Relaxed point defects in TiMoN2 (P-6m2)

Each is one defect in a periodic cell, named by the atoms that it adds and removes. Nearby atoms may have rearranged, and its site needn't be the most stable one. Unless it was free, the lattice is the bulk crystal's, which may come from another functional.

One N vacancy (Mo16N31Ti16, net moment 1.7 μB), relaxed in r2SCAN:
63
Lattice="1.4385 7.4745 -5.4193 1.4385 7.4745 5.4193 7.1923 -2.4915 5.4193" pbc="T T T"
N 1.416 5.8 -4.037
Mo 2.876 6.609 -2.761
Mo 1.434 4.144 -2.706
N 2.877 8.305 -1.492
N 1.41 5.8 -1.366
N 4.342 5.804 -1.373
Ti 1.44 2.503 0.033
Ti 4.296 2.48 0.016
Ti 2.879 4.995 -0.015
Ti 5.75 4.977 0.002
Ti 8.612 4.972 0.036
Ti 1.459 7.486 -0.022
Ti 4.311 7.481 -0.029
Ti 7.204 7.466 0.012
Ti 2.881 9.959 -0.029
Ti 5.738 9.957 -0.009
Ti 4.314 12.472 0.012
N 4.336 0.815 1.379
N 2.873 3.347 1.379
N 5.747 3.318 1.381
N 1.442 5.824 1.378
N 4.307 5.824 1.372
N 7.17 5.801 1.382
N 2.881 8.308 1.371
N 5.753 8.307 1.377
N 4.316 10.795 1.377
Mo 4.321 -0.83 2.719
Mo 2.906 1.678 2.658
Mo 5.758 1.653 2.706
Mo 7.187 4.15 2.724
Mo 1.441 4.157 2.719
Mo 4.311 4.16 2.706
Mo 5.745 6.644 2.713
Mo 2.877 6.654 2.721
Mo 8.6 6.66 2.659
Mo 4.316 9.136 2.723
Mo 7.19 9.148 2.709
Mo 5.764 11.619 2.709
N 5.741 3.315 4.05
N 8.636 8.333 4.047
N 4.342 0.811 4.051
N 7.19 0.827 4.053
N 2.873 3.355 4.051
N 1.44 5.822 4.054
N 4.311 5.813 4.053
N 7.167 5.796 4.053
N 2.88 8.307 4.081
N 5.76 8.307 4.053
N 4.32 10.801 4.053
N 7.196 10.799 4.051
Ti 7.192 2.484 5.419
Ti 5.747 4.986 5.419
Ti 7.203 7.47 5.404
Ti 8.623 9.966 5.421
Ti 4.326 7.47 5.453
N 7.194 0.853 6.8
N 5.76 3.325 6.787
N 4.335 5.804 6.8
N 7.203 5.811 6.798
N 8.636 8.293 6.791
Mo 7.198 4.156 8.129
Mo 8.64 6.639 8.14
N 7.2 5.811 9.473
